Relaxed point defects in GaAl3N4 (Cm)

Each is one defect in a periodic cell, named by the atoms that it adds and removes. Nearby atoms may have rearranged, and its site needn't be the most stable one. Unless it was free, the lattice is the bulk crystal's, which may come from another functional.

One N vacancy (Al24Ga8N31, charge +3), loosely relaxed in r2SCAN:
63
Lattice="-8.2795 -1.5627 4.7637 0.5964 -1.5627 9.5342 -5.7185 7.8135 -0.0023" pbc="T T T"
Al -3.038 3.162 0.383
N -3.996 4.691 0.925
N -1.336 0.004 1.373
Al -1.341 1.629 2.379
Al -7.018 3.136 2.413
Al -7.064 6.197 2.386
Al -4.386 1.561 2.813
Al -4.385 4.686 2.768
Al -10.096 6.254 2.816
N -5.327 -0.002 3.296
N -5.329 3.127 3.286
N -5.357 6.23 3.287
N -2.703 1.579 3.631
N -8.418 3.112 3.633
N -8.418 6.248 3.648
Ga -2.528 0.022 4.727
Ga -8.252 4.658 4.732
Ga -8.268 1.564 4.77
Ga -2.561 3.096 4.787
Al -5.637 0.009 5.17
Al -5.628 3.122 5.168
Al -11.352 4.686 5.163
Al -5.642 6.251 5.162
N -0.836 0.001 5.688
N -6.552 1.561 5.692
N -6.557 4.69 5.689
N -12.275 6.251 5.678
N -3.969 0.011 6.088
N -9.692 1.588 6.09
N -3.974 3.124 6.099
N -9.692 4.685 6.093
Al -9.258 6.256 6.875
Al -3.832 1.567 7.148
Al -9.548 3.132 7.15
Al -3.854 4.655 7.174
Al -7.481 -1.563 7.253
Al -1.188 0.043 7.54
Al -6.941 1.559 7.526
Al -6.916 4.652 7.533
N -2.146 -1.56 8.066
N -7.918 0.02 8.051
N -2.169 1.568 8.053
N -7.882 3.119 8.054
N -5.249 1.554 8.391
N -10.968 3.143 8.391
N -5.255 4.681 8.398
Ga -5.126 6.261 9.449
Ga -5.115 3.161 9.547
Ga -5.083 0.298 9.741
Ga -10.804 4.397 9.744
Al -2.438 -1.56 9.943
Al -8.201 0 9.924
Al -8.163 3.092 9.918
N -3.373 -0.004 10.464
N -9.117 1.564 10.451
N -9.09 4.695 10.463
N -6.538 -0.007 10.859
N -6.534 3.108 10.86
N -12.259 4.69 10.865
Al -6.393 -1.561 11.925
Al -9.5 1.568 12.304
N -10.453 3.13 12.822
N -7.799 -1.548 13.155

One N vacancy (Al24Ga8N31, charge -3), loosely relaxed in r2SCAN:
63
Lattice="-8.2795 -1.5627 4.7637 0.5964 -1.5627 9.5342 -5.7185 7.8135 -0.0023" pbc="T T T"
Al -3.056 3.153 0.427
N -3.993 4.719 0.931
N -1.47 0.006 1.294
Al -1.358 1.56 2.354
Al -7.069 6.263 2.356
Al -4.362 1.568 2.806
Al -4.375 4.694 2.789
Al -10.087 6.237 2.798
N -5.328 -0.004 3.3
N -5.343 3.118 3.307
N -5.4 6.231 3.262
N -8.388 3.139 3.615
N -2.694 1.503 3.687
N -8.415 6.247 3.675
Ga -8.264 1.572 4.748
Ga -2.574 -0.037 4.83
Ga -2.542 3.077 4.786
Ga -8.285 4.697 4.796
Al -5.599 6.253 5.138
Al -5.632 -0.016 5.192
Al -5.617 3.122 5.178
Al -11.353 4.721 5.197
N -6.622 -1.548 5.621
N -0.816 -0.005 5.693
N -6.553 1.566 5.687
N -6.54 4.683 5.689
N -3.998 -0.031 6.141
N -9.662 1.597 6.08
N -3.961 3.111 6.111
N -9.704 4.718 6.113
Al -3.877 1.535 7.184
Al -9.589 3.158 7.175
Al -6.88 -1.562 7.539
Al -4.064 -1.567 7.457
Al -1.22 -0.004 7.539
Al -6.945 4.706 7.54
Al -6.943 1.56 7.551
N -2.125 -1.553 8.042
N -7.964 0.025 8.019
N -2.168 1.57 8.065
N -7.898 3.138 8.062
N -5.28 1.691 8.389
N -10.99 2.976 8.388
N -5.244 4.724 8.364
Ga -5.021 -0.123 9.29
Ga -10.731 4.809 9.274
Ga 0.538 -1.535 9.504
Ga -5.109 3.172 9.525
Al -2.623 -1.556 9.89
Al -8.154 -0.019 9.896
Al -8.177 3.113 9.95
N -9.092 1.53 10.469
N -3.301 0.084 10.575
N -9.028 4.614 10.567
N -6.485 -0.013 10.799
N -12.199 4.693 10.788
N -6.513 3.118 10.857
Al -6.376 -1.565 11.854
Al -6.383 1.542 11.873
Al -12.108 3.146 11.879
Al -9.488 1.566 12.313
N -10.455 3.116 12.839
N -7.795 -1.527 13.122

One N vacancy (Al24Ga8N31, charge +1), loosely relaxed in r2SCAN:
63
Lattice="-8.2795 -1.5627 4.7637 0.5964 -1.5627 9.5342 -5.7185 7.8135 -0.0023" pbc="T T T"
N -3.996 4.686 0.924
N -1.39 0.002 1.346
Al -1.313 1.581 2.382
Al -7.028 6.237 2.377
Al -4.385 1.566 2.777
Al -4.371 4.686 2.773
N -5.329 0.001 3.295
N -5.327 3.132 3.285
N -5.336 6.244 3.295
N -2.7 1.584 3.641
N -8.405 3.12 3.63
N -8.413 6.255 3.635
Ga -2.553 0.01 4.756
Ga -8.278 1.564 4.768
Ga -8.269 4.685 4.752
Al -5.626 0.009 5.166
Al -5.631 3.125 5.162
Al -11.347 4.678 5.16
Al -5.632 6.253 5.177
N -6.539 -1.564 5.707
N -0.841 0.002 5.694
N -6.555 1.561 5.692
N -6.556 4.691 5.689
N -3.976 -0.003 6.108
N -9.7 1.571 6.095
N -3.978 3.128 6.098
N -9.697 4.692 6.106
Al -3.843 1.567 7.15
Al -9.472 6.251 7.085
Al -9.563 3.126 7.151
Al -7.122 -1.562 7.462
Al -1.207 0.015 7.547
Al -6.93 1.564 7.538
Al -6.92 4.672 7.54
N -7.897 0.008 8.059
N -2.169 1.566 8.055
N -7.883 3.121 8.053
N -7.875 6.248 8.063
N -5.246 1.517 8.401
N -10.967 3.178 8.402
N -5.237 4.675 8.398
Ga -5.116 -0.072 9.514
Ga -10.843 1.588 9.537
Ga -5.119 3.103 9.535
Ga -10.836 4.765 9.512
Ga -5.124 6.244 9.515
Al -2.451 -1.561 9.944
Al -8.197 0.005 9.941
Al -2.477 1.564 9.927
Al -8.194 3.126 9.926
N -9.114 4.703 10.448
N -3.395 -0.014 10.453
N -9.119 1.569 10.453
N -6.532 -0.014 10.851
N -6.538 3.123 10.857
N -12.246 4.704 10.851
Al -6.409 -1.56 11.924
Al -6.405 1.562 11.907
Al -12.118 3.125 11.904
Al -9.496 1.567 12.306
Al -9.502 4.693 12.308
N -10.447 3.131 12.822
N -7.807 -1.564 13.174

One N vacancy (Al24Ga8N31, charge -1), loosely relaxed in r2SCAN:
63
Lattice="-8.2795 -1.5627 4.7637 0.5964 -1.5627 9.5342 -5.7185 7.8135 -0.0023" pbc="T T T"
Al -3.037 3.151 0.419
N -3.991 4.705 0.931
N -1.426 -0.011 1.331
Al -1.288 1.554 2.377
Al -7.072 6.225 2.365
Al -4.366 1.562 2.789
Al -4.387 4.654 2.78
N -5.337 0 3.296
N -5.344 3.103 3.29
N -5.451 6.153 3.288
N -2.674 1.547 3.646
N -8.396 3.132 3.627
N -8.463 6.248 3.62
Ga -8.279 -1.549 4.78
Ga -2.554 -0.008 4.757
Ga -8.252 1.577 4.763
Ga -2.549 3.104 4.779
Ga -8.301 4.707 4.781
Al -5.625 -0.002 5.178
Al -5.629 3.122 5.167
Al -11.336 4.707 5.197
Al -5.647 6.226 5.179
N -6.547 -1.561 5.744
N -0.828 -0.003 5.691
N -6.546 1.561 5.695
N -6.575 4.67 5.702
N -3.962 0.029 6.073
N -9.653 1.582 6.099
N -3.97 3.129 6.098
N -9.703 4.755 6.173
Al -3.852 1.571 7.159
Al -9.574 3.141 7.165
Al -3.847 4.683 7.155
Al -3.844 -1.429 7.275
Al -1.188 0.01 7.549
Al -6.966 -1.705 7.612
Al -6.924 1.554 7.55
Al -6.928 4.684 7.554
N -7.857 -0.043 8.047
N -7.894 3.122 8.05
N -2.108 -1.556 8.062
N -2.158 1.568 8.063
N -5.254 1.661 8.387
N -10.981 3.042 8.385
N -5.242 4.712 8.415
Ga -4.912 -0.054 9.318
Ga -11.038 4.791 9.322
Ga -5.13 3.152 9.545
Al -2.499 -1.532 9.924
Al -8.141 -0.015 9.919
Al -8.241 3.146 9.908
N -9.202 4.725 10.386
N -3.309 0.056 10.531
N -9.1 1.547 10.459
N -6.453 -0.029 10.78
N -6.581 3.12 10.839
N -12.283 4.667 10.883
Al -6.393 -1.561 11.88
Al -6.402 1.54 11.866
Al -9.487 1.565 12.309
Al -9.542 4.698 12.262
N -10.448 3.123 12.835
N -7.782 -1.544 13.168

One N vacancy (Al24Ga8N31, charge +2, atomic moments summing to 0.5 μB), loosely relaxed in r2SCAN:
63
Lattice="-8.2795 -1.5627 4.7637 0.5964 -1.5627 9.5342 -5.7185 7.8135 -0.0023" pbc="T T T"
Al -3.056 3.147 0.386
N -3.996 4.689 0.927
N -1.342 0.002 1.371
Al -1.336 1.613 2.385
Al -7.005 3.13 2.39
Al -7.053 6.206 2.383
Al -4.385 1.564 2.797
Al -4.376 4.685 2.772
Al -10.097 6.253 2.796
N -5.328 -0.001 3.296
N -5.326 3.128 3.286
N -5.351 6.231 3.292
N -2.704 1.583 3.642
N -8.408 3.118 3.632
N -8.417 6.252 3.643
Ga -2.543 0.012 4.747
Ga -8.262 4.676 4.748
Ga -8.272 1.566 4.769
Al -5.63 0.01 5.17
Al -5.629 3.125 5.164
Al -11.348 4.681 5.162
Al -5.636 6.251 5.17
N -0.837 0.001 5.689
N -6.553 1.562 5.691
N -6.555 4.691 5.69
N -12.267 6.25 5.682
N -3.973 0.001 6.103
N -9.698 1.581 6.092
N -3.977 3.126 6.098
N -9.695 4.69 6.103
Al -9.387 6.253 7.012
Al -3.837 1.569 7.147
Al -9.555 3.129 7.15
Al -3.84 4.671 7.152
Al -7.376 -1.562 7.314
Al -1.2 0.029 7.54
Al -6.933 1.561 7.53
Al -6.918 4.662 7.534
N -2.143 -1.562 8.071
N -7.914 0.021 8.057
N -2.169 1.566 8.054
N -7.881 3.119 8.053
N -5.246 1.537 8.396
N -10.964 3.159 8.398
N -5.244 4.674 8.392
Ga -10.841 1.565 9.549
Ga -5.115 3.128 9.542
Ga -5.125 6.251 9.467
Ga -5.092 0.093 9.615
Ga -10.812 4.6 9.619
Al -2.432 -1.56 9.949
Al -8.199 0.002 9.934
Al -8.179 3.107 9.921
N -3.371 -0.008 10.465
N -9.116 1.565 10.454
N -9.088 4.699 10.462
N -6.532 -0.011 10.853
N -6.537 3.113 10.856
N -12.251 4.699 10.859
Al -6.401 -1.558 11.925
Al -9.495 1.567 12.307
N -10.448 3.129 12.824
N -7.806 -1.554 13.162

One N vacancy (Al24Ga8N31, charge -2, atomic moments summing to 0.5 μB), loosely relaxed in r2SCAN:
63
Lattice="-8.2795 -1.5627 4.7637 0.5964 -1.5627 9.5342 -5.7185 7.8135 -0.0023" pbc="T T T"
Al -3.054 3.148 0.421
N -3.994 4.712 0.93
N -1.44 0.002 1.315
Al -1.329 1.559 2.371
Al -7.061 6.25 2.366
Al -4.369 1.563 2.797
Al -4.379 4.673 2.785
N -5.334 -0.006 3.299
N -5.346 3.112 3.298
N -5.409 6.206 3.275
N -8.394 3.134 3.621
N -8.434 6.244 3.649
N -2.691 1.513 3.67
Ga -2.571 -0.033 4.802
Ga -8.262 1.571 4.752
Ga -2.547 3.079 4.784
Ga -8.292 4.7 4.79
Al -5.625 -0.009 5.186
Al -5.624 3.121 5.172
Al -11.341 4.71 5.193
Al -5.616 6.241 5.157
N -6.578 -1.556 5.686
N -0.823 -0.006 5.693
N -6.553 1.562 5.69
N -6.554 4.679 5.697
N -3.985 -0.02 6.123
N -9.663 1.583 6.085
N -3.967 3.114 6.105
N -9.702 4.731 6.136
Al -3.872 1.546 7.177
Al -9.584 3.144 7.165
Al -3.971 -1.519 7.399
Al -1.21 0.001 7.544
Al -6.937 4.699 7.548
Al -6.926 -1.61 7.577
Al -6.939 1.567 7.551
N -7.923 0.004 8.034
N -2.123 -1.555 8.061
N -2.166 1.567 8.064
N -7.9 3.136 8.056
N -5.275 1.701 8.388
N -10.984 2.982 8.381
N -5.238 4.731 8.385
Ga -4.979 -0.064 9.299
Ga -10.85 4.788 9.26
Ga 0.576 -1.537 9.529
Ga -5.12 3.176 9.536
Al -2.544 -1.545 9.919
Al -8.153 -0.013 9.911
Al -8.205 3.132 9.932
N -3.316 0.062 10.549
N -9.097 1.542 10.467
N -9.105 4.668 10.484
N -6.474 -0.017 10.791
N -12.223 4.685 10.811
N -6.544 3.125 10.854
Al -6.382 -1.565 11.859
Al -6.395 1.542 11.87
Al -12.115 3.137 11.886
Al -9.49 1.563 12.312
Al -9.512 4.684 12.298
N -10.453 3.119 12.834
N -7.787 -1.539 13.139

One N vacancy (Al24Ga8N31, charge -4, atomic moments summing to 0.5 μB), loosely relaxed in r2SCAN:
63
Lattice="-8.2795 -1.5627 4.7637 0.5964 -1.5627 9.5342 -5.7185 7.8135 -0.0023" pbc="T T T"
Al -3.066 3.142 0.423
N -3.992 4.713 0.933
N -1.478 0.009 1.29
Al -1.368 1.571 2.343
Al -7.08 6.263 2.342
Al -4.375 1.566 2.784
Al -4.372 4.701 2.794
N -5.331 -0.006 3.303
N -5.34 3.121 3.311
N -5.426 6.211 3.253
N -8.396 3.146 3.627
N -2.704 1.523 3.667
N -8.422 6.249 3.66
Ga -2.549 -0.02 4.791
Ga -8.265 1.579 4.757
Ga -2.546 3.094 4.779
Ga -8.264 4.702 4.781
Al -5.571 6.26 5.143
Al -5.622 -0.019 5.195
Al -5.605 3.12 5.18
Al -11.345 4.719 5.209
N -6.601 -1.551 5.67
N -0.81 0.001 5.681
N -6.548 1.565 5.688
N -6.53 4.678 5.687
N -3.96 -0.011 6.09
N -9.671 1.611 6.076
N -3.958 3.1 6.121
N -9.672 4.707 6.078
Al -3.877 1.514 7.19
Al -9.592 3.172 7.179
Al -3.959 -1.562 7.356
Al -1.188 0 7.532
Al -6.914 4.697 7.542
Al -6.836 -1.561 7.642
Al -6.944 1.557 7.553
N -7.988 0.049 8.011
N -7.788 6.26 8.019
N -2.161 1.563 8.063
N -7.895 3.143 8.057
N -5.283 1.675 8.387
N -10.991 2.994 8.388
N -5.24 4.701 8.409
Ga -5.108 -0.268 9.225
Ga -10.816 4.953 9.221
Ga 0.557 -1.54 9.534
Ga -5.118 3.138 9.541
Al -2.642 -1.556 9.859
Al -8.131 -0.017 9.898
Al -8.198 3.122 9.943
N -9.102 1.534 10.467
N -3.306 0.072 10.557
N -9.037 4.626 10.55
N -6.53 0.021 10.882
N -6.533 3.111 10.857
N -12.253 4.654 10.891
Al -6.385 -1.566 11.86
Al -6.395 1.555 11.898
Al -12.119 3.124 11.915
Al -9.487 1.564 12.313
Al -9.502 4.676 12.313
N -10.452 3.109 12.849
N -7.789 -1.529 13.154

One Ga vacancy (Al24Ga7N32, charge -3), relaxed in r2SCAN:
63
Lattice="-8.2795 -1.5627 4.7637 0.5964 -1.5627 9.5342 -5.7185 7.8135 -0.0023" pbc="T T T"
Al -3.067 3.125 0.396
N -3.994 4.678 0.925
N -1.529 -0.007 1.454
Al -1.29 1.524 2.353
Al -7.016 6.28 2.36
Al -4.362 1.559 2.767
Al -4.378 4.696 2.766
N -5.316 0.006 3.275
N -5.327 3.125 3.286
N -5.332 6.239 3.293
N -2.691 1.593 3.644
N -8.403 3.144 3.641
N -8.42 6.233 3.654
Ga -2.559 0.008 4.748
Ga -8.283 1.502 4.743
Ga -8.28 4.683 4.775
Al -5.654 -0.025 5.167
Al -5.626 3.133 5.176
Al -11.381 4.72 5.166
Al -5.629 6.252 5.164
N -0.843 -0.002 5.67
N -6.551 1.577 5.692
N -6.559 4.695 5.679
N -6.359 -1.557 5.783
N -3.952 0.038 6.083
N -9.697 1.562 6.099
N -3.956 3.133 6.076
N -9.682 4.654 6.093
Al -3.921 -1.561 7.11
Al -3.854 1.578 7.144
Al -9.567 3.115 7.141
Al -3.884 4.697 7.184
Al -6.951 -1.564 7.482
Al -6.928 1.562 7.543
Al -1.189 -0.015 7.567
Al -6.903 4.702 7.571
N -2.213 -1.564 8.034
N -7.891 0.006 8.058
N -2.185 1.577 8.055
N -7.906 3.112 8.061
N -5.266 4.564 8.311
N -5.266 -1.572 8.43
N -5.247 1.539 8.4
N -10.971 3.128 8.395
Ga -5.111 -0.008 9.526
Ga -10.833 1.568 9.53
Ga -5.126 3.179 9.507
Ga -10.842 4.692 9.537
Al -2.408 -1.566 9.943
Al -8.176 -0.01 9.931
Al -8.179 3.125 9.935
N -3.4 0.007 10.45
N -9.108 1.557 10.461
N -9.125 4.671 10.45
N -6.517 0.009 10.847
N -6.535 3.114 10.873
N -12.254 4.688 10.859
Al -6.441 -1.567 11.944
Al -6.418 1.556 11.917
Al -9.487 1.562 12.32
Al -9.491 4.687 12.308
N -10.445 3.122 12.811
N -7.828 -1.435 13.067

One Ga vacancy (Al24Ga7N32, charge -2, atomic moments summing to 0.7 μB), loosely relaxed in r2SCAN:
63
Lattice="-8.2795 -1.5627 4.7637 0.5964 -1.5627 9.5342 -5.7185 7.8135 -0.0023" pbc="T T T"
Al -3.062 3.124 0.4
N -3.987 4.687 0.925
N -1.521 -0.012 1.433
Al -1.287 1.52 2.355
Al -7.017 6.284 2.369
Al -4.36 1.56 2.767
Al -4.374 4.699 2.772
N -5.313 0.005 3.275
N -5.323 3.126 3.285
N -5.331 6.241 3.291
N -2.69 1.589 3.648
N -8.4 3.113 3.645
N -8.416 6.221 3.661
Ga -2.562 0.003 4.749
Ga -8.279 1.49 4.761
Ga -8.276 4.67 4.777
Al -5.647 -0.033 5.167
Al -5.629 3.124 5.168
Al -11.357 4.723 5.178
Al -5.628 6.254 5.156
N -0.844 -0.005 5.674
N -6.55 1.567 5.689
N -6.549 4.689 5.687
N -12.101 6.251 5.759
N -3.953 0.037 6.088
N -9.692 1.556 6.101
N -3.971 3.141 6.098
N -9.668 4.651 6.103
Al -3.928 -1.558 7.111
Al -3.85 1.574 7.146
Al -9.562 3.109 7.148
Al -6.954 -1.563 7.472
Al -1.22 -0.02 7.548
Al -6.936 1.556 7.538
Al -6.962 4.716 7.547
N -2.223 -1.557 8.042
N -7.892 0.005 8.058
N -2.18 1.572 8.058
N -7.89 3.118 8.065
N -5.274 4.567 8.292
N -5.272 -1.554 8.426
N -5.252 1.584 8.404
N -10.968 3.126 8.397
Ga -5.118 0.005 9.527
Ga -10.835 1.57 9.536
Ga -10.838 4.701 9.523
Ga -5.122 3.169 9.557
Al -2.426 -1.562 9.949
Al -8.186 -0.008 9.928
Al -8.188 3.128 9.941
N -3.408 0.014 10.448
N -9.129 4.676 10.45
N -9.112 1.559 10.464
N -12.251 4.693 10.848
N -6.527 0.011 10.852
N -6.541 3.121 10.88
Al -6.409 -1.569 11.919
Al -6.414 1.555 11.92
Al -12.115 3.157 11.92
Al -9.486 1.557 12.321
Al -9.483 4.69 12.309
N -10.438 3.122 12.821
N -7.825 -1.467 13.052

One Al vacancy (Al23Ga8N32, charge -3), relaxed in r2SCAN:
63
Lattice="-8.2795 -1.5627 4.7637 0.5964 -1.5627 9.5342 -5.7185 7.8135 -0.0023" pbc="T T T"
Al -3.063 3.118 0.404
N -3.983 4.654 0.915
N -1.429 0.027 1.317
Al -1.285 1.564 2.386
Al -6.991 6.257 2.397
Al -4.372 1.574 2.782
Al -4.404 4.725 2.784
N -5.3 6.261 3.031
N -5.32 0.054 3.311
N -5.331 3.126 3.283
N -2.691 1.578 3.617
N -8.414 3.112 3.619
N -8.462 6.252 3.599
Ga -8.272 -1.562 4.767
Ga -2.501 -0.022 4.771
Ga -8.262 1.567 4.76
Ga -8.229 4.713 4.77
Al -5.608 0.003 5.16
Al -5.647 3.148 5.173
Al -11.352 4.675 5.174
N -6.535 -1.545 5.655
N -0.937 0.184 5.746
N -6.548 1.531 5.69
N -6.664 4.504 5.751
N -3.98 -0.006 6.102
N -9.684 1.569 6.098
N -3.972 3.107 6.1
N -9.712 4.689 6.106
Al -3.839 1.55 7.148
Al -3.858 4.692 7.143
Al -9.571 6.249 7.141
Al -9.566 3.135 7.153
Al -6.957 -1.588 7.533
Al -1.212 -0.005 7.506
Al -6.937 1.574 7.534
Al -6.935 4.686 7.512
N -7.885 0.016 8.045
N -2.178 -1.562 8.057
N -2.184 1.555 8.088
N -7.904 3.112 8.081
N -5.255 -1.551 8.39
N -5.252 1.567 8.399
N -10.976 3.121 8.39
N -5.257 4.68 8.417
Ga -5.135 -0.005 9.529
Ga -10.838 1.563 9.531
Ga -10.888 4.69 9.532
Ga -5.118 3.128 9.552
Al -2.472 -1.561 9.924
Al -8.214 -0.012 9.937
Al -8.194 3.139 9.938
N -9.09 4.701 10.421
N -3.407 -0.001 10.455
N -9.123 1.602 10.458
N -6.537 0.014 10.859
N -6.551 3.113 10.856
N -11.951 4.682 11.035
Al -6.421 -1.574 11.9
Al -6.416 1.568 11.916
Al -9.499 1.544 12.312
Al -9.607 4.687 12.251
N -10.447 3.071 12.857
N -7.816 -1.559 13.172

One Al vacancy (Al23Ga8N32, charge -2, atomic moments summing to 0.7 μB), relaxed in r2SCAN:
63
Lattice="-8.2795 -1.5627 4.7637 0.5964 -1.5627 9.5342 -5.7185 7.8135 -0.0023" pbc="T T T"
Al -3.062 3.118 0.403
N -3.985 4.66 0.913
N -1.433 0.02 1.318
Al -1.287 1.563 2.383
Al -6.998 6.256 2.385
Al -4.371 1.569 2.777
Al -4.396 4.709 2.783
N -5.302 6.259 3.041
N -5.32 0.034 3.3
N -5.329 3.121 3.282
N -2.69 1.572 3.621
N -8.415 3.117 3.622
N -8.438 6.25 3.611
Ga -8.273 -1.564 4.771
Ga -2.514 -0.021 4.762
Ga -8.267 1.571 4.764
Ga -8.232 4.707 4.769
Al -5.609 0 5.159
Al -5.634 3.134 5.167
Al -11.352 4.678 5.169
N -6.538 -1.548 5.663
N -0.927 0.19 5.748
N -6.547 1.535 5.686
N -6.648 4.506 5.749
N -3.972 -0.007 6.099
N -9.687 1.568 6.098
N -3.97 3.109 6.098
N -9.707 4.689 6.099
Al -3.843 1.552 7.146
Al -9.568 3.134 7.15
Al -3.87 4.683 7.147
Al -9.571 6.247 7.141
Al -6.95 -1.574 7.534
Al -1.207 -0.012 7.535
Al -6.936 1.577 7.531
Al -6.932 4.684 7.527
N -7.884 0.016 8.042
N -2.18 1.556 8.075
N -7.904 3.117 8.076
N -7.895 6.247 8.053
N -5.255 -1.552 8.394
N -5.252 1.567 8.398
N -10.977 3.122 8.393
N -5.258 4.682 8.42
Ga -5.129 0 9.529
Ga -10.838 1.562 9.53
Ga -5.121 3.126 9.549
Ga -10.895 4.69 9.525
Al -2.479 -1.562 9.925
Al -8.189 0.01 9.926
Al -8.202 3.137 9.936
N -9.114 4.698 10.437
N -3.405 -0.001 10.454
N -9.123 1.592 10.458
N -6.532 0.015 10.862
N -6.555 3.117 10.856
N -12.03 4.688 11.008
Al -6.425 -1.559 11.911
Al -6.415 1.57 11.917
Al -9.5 1.552 12.31
Al -9.56 4.686 12.28
N -10.452 3.091 12.841
N -7.814 -1.559 13.179

One interstitial N atom (Al24Ga8N33, charge +1, atomic moments summing to 1.4 μB), loosely relaxed in r2SCAN:
65
Lattice="-8.2795 -1.5627 4.7637 0.5964 -1.5627 9.5342 -5.7185 7.8135 -0.0023" pbc="T T T"
N -4.004 4.718 0.939
N -1.509 -0.071 1.238
Al -1.604 1.518 2.179
Al -7.005 3.163 2.427
Al -7.046 6.246 2.368
Al -4.433 1.564 2.786
Al -4.373 4.654 2.785
N -5.342 0.004 3.318
N -5.337 3.132 3.306
N -5.353 6.196 3.28
N -2.735 1.579 3.635
N -8.418 6.275 3.64
N -8.419 3.152 3.657
Ga -2.571 0.025 4.766
Ga -8.294 1.587 4.784
Ga -8.288 4.719 4.778
Al -11.34 4.69 5.134
Al -5.639 0.02 5.185
Al -5.63 3.165 5.164
Al -5.638 6.274 5.165
N -12.272 6.237 5.637
N -0.841 0.034 5.703
N -6.565 1.596 5.715
N -6.567 4.72 5.695
N -3.985 0.03 6.102
N -9.736 1.59 6.082
N -3.985 3.147 6.094
N -9.714 4.712 6.095
Al -3.873 -1.534 7.133
Al -3.823 1.592 7.14
Al -9.588 3.15 7.145
Al -3.866 4.706 7.146
Al -6.859 -1.786 7.441
Al -6.787 1.849 7.54
Al -6.952 4.768 7.538
N -8.137 -0.4 7.627
Al -1.236 0.02 7.568
N -2.212 -1.518 8.033
N -2.165 1.591 8.054
N -7.91 3.228 8.059
N -5.285 -1.539 8.403
N -5.178 1.623 8.429
N -10.975 3.138 8.404
N -5.268 4.707 8.39
N -7.7 0.481 8.476
Ga 0.57 -1.556 9.525
Ga -5.155 0.035 9.54
Ga -10.848 1.576 9.531
Ga -10.87 4.691 9.546
Ga -5.119 3.184 9.565
Al -2.551 -1.589 9.881
Al -2.516 1.601 9.908
Al -8.214 3.157 9.943
Al -8.21 0.07 10.242
N -3.397 0.01 10.468
N -9.162 1.624 10.518
N -9.168 4.695 10.462
N -6.557 3.12 10.864
N -12.277 4.712 10.869
N -6.499 0.015 10.955
Al -6.409 -1.572 11.959
Al -9.512 4.708 12.319
Al -9.518 1.613 12.355
N -10.471 3.152 12.819
N -7.827 -1.539 13.189

One interstitial N atom (Al24Ga8N33, charge +3), loosely relaxed in r2SCAN:
65
Lattice="-8.2795 -1.5627 4.7637 0.5964 -1.5627 9.5342 -5.7185 7.8135 -0.0023" pbc="T T T"
Al -3.02 3.168 0.38
N -3.98 4.69 0.935
N -1.262 0.002 1.415
Al -1.382 1.677 2.389
Al -7.013 3.115 2.418
Al -7.103 6.141 2.395
Al -4.375 1.555 2.828
Al -4.381 4.676 2.777
Al -10.085 6.251 2.835
N -5.318 -0.005 3.299
N -5.324 3.116 3.287
N -5.413 6.187 3.28
N -8.407 3.116 3.641
N -2.709 1.569 3.658
N -8.422 6.239 3.674
Ga -2.517 0.012 4.749
Ga -8.244 1.576 4.781
Ga -2.555 3.094 4.793
Ga -8.252 4.652 4.761
Al -5.617 0.009 5.171
Al -5.616 3.118 5.169
Al -11.34 4.686 5.166
Al -5.633 6.241 5.165
N -12.302 6.253 5.64
N -0.813 0 5.689
N -6.532 1.557 5.706
N -6.544 4.681 5.695
N -3.948 0.001 6.102
N -9.683 1.612 6.08
N -3.967 3.121 6.104
N -9.68 4.702 6.11
Al -9.233 6.26 6.95
Al -7.686 -1.569 7.163
Al -3.825 1.567 7.152
Al -9.544 3.142 7.157
Al -3.84 4.651 7.174
Al -1.165 0.052 7.539
Al -6.937 1.565 7.538
Al -6.896 4.646 7.536
N -6.014 -1.565 8.003
N -7.973 0.056 8.039
N -2.063 -1.557 8.091
N -2.158 1.566 8.053
N -7.876 3.126 8.056
N -5.237 1.556 8.404
N -10.96 3.134 8.406
N -5.237 4.659 8.395
N -4.96 -1.561 8.452
Ga -5.134 6.263 9.38
Ga -5.097 3.152 9.552
Ga -5.031 0.308 9.769
Ga -10.754 4.379 9.778
Al -8.191 0.005 9.922
Al -8.147 3.079 9.917
Al -2.391 -1.562 9.962
N -3.315 -0.001 10.496
N -9.112 1.562 10.46
N -9.033 4.687 10.497
N -6.52 -0.008 10.854
N -6.527 3.077 10.852
N -12.242 4.679 10.869
Al -6.374 -1.561 11.915
Al -9.489 1.566 12.311
N -10.443 3.126 12.827
N -7.778 -1.519 13.148

One interstitial N atom (Al24Ga8N33, charge -1), loosely relaxed in r2SCAN:
65
Lattice="-8.2795 -1.5627 4.7637 0.5964 -1.5627 9.5342 -5.7185 7.8135 -0.0023" pbc="T T T"
Al -3.086 3.123 0.419
N -4.002 4.691 0.927
N -1.466 -0.003 1.34
Al -7.005 3.154 2.418
Al -7.02 6.27 2.385
Al -4.398 1.567 2.785
Al -4.357 4.678 2.779
Al -10.087 6.263 2.797
N -5.33 0.004 3.312
N -5.319 3.152 3.286
N -5.317 6.24 3.29
N -2.737 1.562 3.639
N -8.407 3.15 3.666
N -8.4 6.265 3.66
Ga -8.279 -1.545 4.825
Ga -2.571 0.029 4.781
Ga -8.26 1.584 4.81
Ga -8.259 4.708 4.792
Al -11.313 4.656 5.142
Al -5.653 0.025 5.202
Al -5.6 3.187 5.161
Al -5.615 6.297 5.172
N -6.51 1.664 5.644
N -12.207 6.185 5.591
N -0.85 0.014 5.746
N -6.533 4.744 5.696
N -3.984 0.016 6.124
N -9.72 1.601 6.086
N -3.968 3.154 6.114
N -9.684 4.697 6.108
Al -3.837 -1.552 7.159
Al -9.534 0.042 7.168
Al -3.871 1.585 7.161
Al -9.544 3.132 7.168
N -7.642 -0.15 7.29
Al -6.811 -1.708 7.439
Al -6.966 1.6 7.524
Al -1.227 0.018 7.598
Al -6.917 4.748 7.55
N -7.87 3.242 8.044
N -2.177 -1.527 8.077
N -2.188 1.581 8.081
N -5.226 -1.585 8.425
N -5.274 1.576 8.41
N -10.957 3.126 8.415
N -5.245 4.717 8.416
N -8.259 0.596 8.483
Ga -5.17 0.011 9.533
Ga -10.811 1.551 9.544
Ga -5.136 3.143 9.534
Ga -10.825 4.676 9.562
Al -2.497 -1.555 9.95
Al -8.191 3.123 9.926
Al -8.242 0.072 10.174
N -3.438 0.006 10.461
N -9.12 4.694 10.479
N -9.172 1.648 10.592
N -6.528 0.006 10.939
N -6.538 3.133 10.876
N -12.251 4.709 10.88
Al -12.125 3.145 11.933
Al -6.406 -1.565 11.965
Al -9.515 1.598 12.386
N -10.449 3.146 12.833
N -7.813 -1.547 13.209
